Relaxed surfaces of HfTi2Bi2Na2O10 (P21/c)

Miller indices refer to the conventional cell with roughly a = 14.7 Å, b = 5.4 Å, c = 5.5 Å, beta = 100.8°. A slab's termination, or an adsorbate's site, needn't be the most stable one. Unless it was free, the lattice is the bulk crystal's, which may come from another functional.

A (100) slab (4 Bi, 2 Hf, 4 Na, 20 O and 4 Ti atoms), relaxed in r2SCAN+rVV10:
34
Lattice="5.4088 0 0 0 5.524 0 0 0 27.2412" pbc="T T F"
O 2.455 0.08 7.517
Na 2.605 2.593 7.544
O 0.249 2.842 7.517
Na 0.1 5.355 7.544
Ti 5.394 2.741 9.203
Ti 2.719 5.503 9.203
O 4.377 0.992 9.325
O 3.737 3.754 9.325
O 1.578 1.528 9.764
O 1.126 4.29 9.764
Bi 0.007 0.252 11.265
Bi 2.698 3.014 11.265
O 4.893 2.534 11.569
O 3.22 5.296 11.569
O 1.69 1.668 13.167
O 1.014 4.43 13.167
Hf 0 2.722 13.621
Hf 2.704 5.484 13.621
O 4.395 1.014 14.074
O 3.718 3.776 14.074
O 2.189 0.148 15.672
O 0.515 2.91 15.672
Bi 2.711 2.43 15.976
Bi 5.402 5.192 15.976
O 4.283 1.154 17.477
O 3.83 3.916 17.477
O 1.672 1.69 17.916
O 1.032 4.452 17.916
Ti 0.015 2.704 18.038
Ti 2.69 5.466 18.038
Na 5.309 0.089 19.697
O 5.16 2.602 19.724
Na 2.804 2.851 19.697
O 2.953 5.364 19.724

A (100) slab (8 Bi, 4 Hf, 8 Na, 40 O and 8 Ti atoms), relaxed in r2SCAN+rVV10 with the first 40 atoms held:
68
Lattice="5.4088 0 0 0 5.524 0 0 0 41.6983" pbc="T T F"
O 1.695 1.672 13.175
O 1.01 4.434 13.175
Hf 0 2.722 13.621
Hf 2.704 5.484 13.621
O 4.399 1.01 14.066
O 3.714 3.772 14.066
O 2.202 0.146 15.674
O 0.503 2.908 15.674
Bi 2.709 2.432 15.976
Bi 5.405 5.194 15.976
O 4.273 1.163 17.47
O 3.84 3.925 17.47
O 1.657 1.676 17.905
O 1.048 4.438 17.905
Ti 0.013 2.696 18.029
Ti 2.691 5.458 18.029
Na 5.339 0.021 19.741
O 5.153 2.628 19.72
Na 2.774 2.783 19.741
O 2.96 5.39 19.72
O 0.255 0.014 21.978
Na 0.07 2.621 21.957
O 2.449 2.776 21.978
Na 2.635 5.383 21.957
Ti 2.717 2.709 23.669
Ti 5.396 5.471 23.669
O 3.752 0.966 23.793
O 4.361 3.728 23.793
O 1.136 1.479 24.229
O 1.569 4.241 24.229
Bi 2.7 0.211 25.722
Bi 0.004 2.973 25.722
O 3.207 2.496 26.025
O 4.906 5.258 26.025
O 1.01 1.632 27.632
O 1.695 4.394 27.632
Hf 2.704 2.682 28.078
Hf 0 5.444 28.078
O 3.714 0.97 28.524
O 4.399 3.732 28.524
O 2.455 0.078 7.517
Na 2.606 2.594 7.545
O 0.249 2.84 7.517
Na 0.098 5.356 7.545
Ti 5.396 2.74 9.203
Ti 2.717 5.502 9.203
O 4.376 0.993 9.327
O 3.737 3.755 9.327
O 1.577 1.529 9.764
O 1.128 4.291 9.764
Bi 0.005 0.252 11.265
Bi 2.7 3.014 11.265
O 4.895 2.534 11.568
O 3.218 5.296 11.568
O 0.514 0.108 30.131
O 2.191 2.87 30.131
Bi 5.404 2.39 30.434
Bi 2.709 5.152 30.434
O 3.832 1.113 31.935
O 4.281 3.875 31.935
O 1.032 1.65 32.371
O 1.672 4.412 32.371
Ti 2.692 2.664 32.495
Ti 0.013 5.426 32.495
Na 2.802 0.049 34.153
O 2.954 2.564 34.181
Na 5.311 2.811 34.153
O 5.16 5.326 34.181
